Relaxed crystal structures

TaMo8 (I4/mmm), relaxed in r2SCAN:
{"group": "I4/mmm", "cell": {"a": 9.5, "c": 3.167}, "sites": [["Ta", "2a", 0, 0, 0], ["Mo", "8h", 0.331, 0.331, 0], ["Mo", "8i", 0.3343, 0, 0]]}

Mo3RuB3 (Cmcm), relaxed in r2SCAN:
{"group": "Cmcm", "cell": {"a": 3.121, "b": 8.717, "c": 11.223}, "sites": [["Mo", "4c", 0, -0.0009, 0.25], ["Mo", "8f", 0, 0.2867, 0.6139], ["Ru", "4a", 0, 0, 0], ["B", "4c", 0, 0.2909, 0.25], ["B", "8f", 0, 0.4057, 0.1137]]}

WMo8 (I4/mmm), relaxed in r2SCAN:
{"group": "I4/mmm", "cell": {"a": 9.459, "c": 3.152}, "sites": [["W", "2a", 0, 0, 0], ["Mo", "8h", 0.3333, 0.3333, 0], ["Mo", "8i", 0.3335, 0, 0]]}
